Relaxed surfaces of AsHf3N3 (P-31m)

Miller indices refer to the conventional cell with roughly a = 6.2 Å, c = 6.3 Å. A slab's termination, or an adsorbate's site, needn't be the most stable one. Unless it was free, the lattice is the bulk crystal's, which may come from another functional.

A (0001) slab (8 As, 24 Hf and 24 N atoms), relaxed in r2SCAN:
56
Lattice="6.1875 0 0 0 10.7171 0 0 0 28.4219" pbc="T T F"
As 0.146 3.535 7.607
As 0.146 7.183 7.607
N 4.281 0 9.206
Hf 5.285 5.359 9.384
Hf 5.258 1.845 9.493
Hf 5.258 8.872 9.493
Hf 1.953 3.573 9.622
Hf 1.953 7.144 9.622
Hf 2.271 0 9.759
N 4.011 3.497 9.86
N 4.011 7.22 9.86
N 1.155 1.671 9.962
N 1.155 9.046 9.962
N 1.015 5.359 10.106
N 5.215 1.673 11.675
N 5.023 5.359 11.711
N 5.215 9.044 11.675
N 2.296 0 11.782
N 2.038 3.598 11.799
N 2.038 7.119 11.799
Hf 4.137 3.48 12.063
Hf 4.137 7.237 12.063
Hf 1.115 1.821 12.22
Hf 0.872 5.359 12.241
Hf 1.115 8.896 12.22
Hf 4.173 0 12.534
As 3.123 1.864 14.237
As 6.159 3.495 14.184
As 6.159 7.223 14.184
As 3.123 8.853 14.237
Hf 5.108 5.359 15.888
Hf 2.222 0 16.181
Hf 1.979 3.537 16.202
Hf 1.979 7.18 16.202
Hf 5.144 1.878 16.359
Hf 5.144 8.839 16.359
N 1.056 1.76 16.623
N 0.798 5.359 16.64
N 1.056 8.957 16.623
N 4.258 0 16.711
N 4.066 3.686 16.747
N 4.066 7.031 16.747
N 2.079 0 18.315
N 1.939 3.688 18.46
N 1.939 7.029 18.46
N 5.271 1.862 18.562
N 5.271 8.856 18.562
Hf 0.823 5.359 18.663
Hf 1.14 1.786 18.8
Hf 1.14 8.931 18.8
Hf 4.023 3.513 18.929
Hf 4.023 7.204 18.929
Hf 3.996 0 19.038
N 5 5.359 19.216
As 2.948 1.824 20.814
As 2.948 8.893 20.814

A (0001) slab (4 As, 12 Hf and 12 N atoms), relaxed in r2SCAN with the first 8 atoms held:
28
Lattice="6.1875 0 0 -3.0938 5.3586 0 0 0 26.3799" pbc="T T F"
As 3.094 1.786 12.169
As 0 3.572 12.169
Hf 2.138 0 14.211
Hf -1.069 1.852 14.211
Hf 2.025 3.507 14.211
N 4.165 0 14.639
N 1.011 1.751 14.639
N -2.083 3.607 14.639
N 4.013 0 7.343
N 1.094 1.887 7.365
N -2.001 3.47 7.365
Hf -0.978 1.697 7.632
Hf 2.115 3.661 7.632
Hf -1.125 5.358 7.631
N 2.046 0 9.661
N -1.016 1.76 9.662
N 2.078 3.598 9.662
Hf 4.068 0 10.394
Hf 1.065 1.839 10.376
Hf -2.029 3.519 10.376
N 2.009 0 16.276
N -1.002 1.753 16.502
N 2.091 3.606 16.502
Hf 1.101 1.818 16.837
Hf -1.993 3.541 16.837
Hf 4.027 0 16.858
As 2.699 1.22 19.09
As -0.394 4.138 19.09

A (2-1-12) slab (10 As, 30 Hf and 30 N atoms), relaxed in r2SCAN:
70
Lattice="9.1281 0 0 0 10.7171 0 0 0 26.3726" pbc="T T F"
As 7.589 8.887 7.385
N 1.384 5.389 7.672
N 1.287 1.818 7.899
N 1.658 8.822 7.899
Hf 0.451 7.231 8.176
Hf 0.55 10.581 8.223
Hf 0.49 3.624 8.27
Hf 2.892 5.388 9.049
Hf 2.778 1.925 9.44
As 5.032 3.375 9.436
As 5.088 7.237 9.409
Hf 2.896 8.719 9.512
N 8.252 0.114 9.84
N 8.208 3.575 9.802
N 1.836 3.756 9.806
N 1.984 10.684 9.756
N 1.88 6.95 9.886
N 8.266 7.043 9.919
Hf 7.304 8.858 10.177
Hf 7.091 5.35 10.368
Hf 7.291 1.822 10.452
Hf 0.725 0.012 11.4
Hf 0.631 3.537 11.541
Hf 0.587 7.155 11.499
N 8.778 8.993 11.84
N 8.68 5.296 11.862
N 8.755 1.774 11.955
As 2.844 1.803 12.104
N 5.929 5.372 12.139
N 6.127 8.954 12.141
N 6.104 1.74 12.21
As 2.876 8.974 12.182
Hf 5.048 3.49 12.581
Hf 5.061 7.23 12.689
Hf 5.088 10.695 12.74
Hf 7.617 5.38 13.632
Hf 7.643 8.845 13.683
Hf 7.657 1.869 13.792
N 6.601 3.619 14.163
As 0.701 7.101 14.191
N 6.577 7.122 14.232
N 6.776 10.704 14.233
As 0.732 3.555 14.268
N 3.95 3.585 14.418
N 4.025 0.063 14.51
N 3.927 7.082 14.533
Hf 2.945 1.822 14.832
Hf 2.99 8.92 14.874
Hf 2.851 5.346 14.973
Hf 5.413 3.536 15.92
Hf 5.614 0.009 16.005
Hf 5.401 7.218 16.196
N 4.453 5.244 16.533
N 4.439 9.033 16.454
N 1.696 9.125 16.487
N 1.741 1.603 16.567
N 4.497 1.783 16.571
N 1.593 5.391 16.617
As 7.672 1.984 16.937
Hf 0.798 3.433 16.932
Hf 0.68 7.357 16.861
As 7.616 8.839 16.964
Hf 0.684 10.688 17.324
Hf 3.087 1.735 18.102
Hf 3.027 5.495 18.15
Hf 3.125 8.844 18.197
N 2.29 3.541 18.474
N 1.918 7.254 18.474
N 2.193 10.687 18.7
As 5.116 7.189 18.987
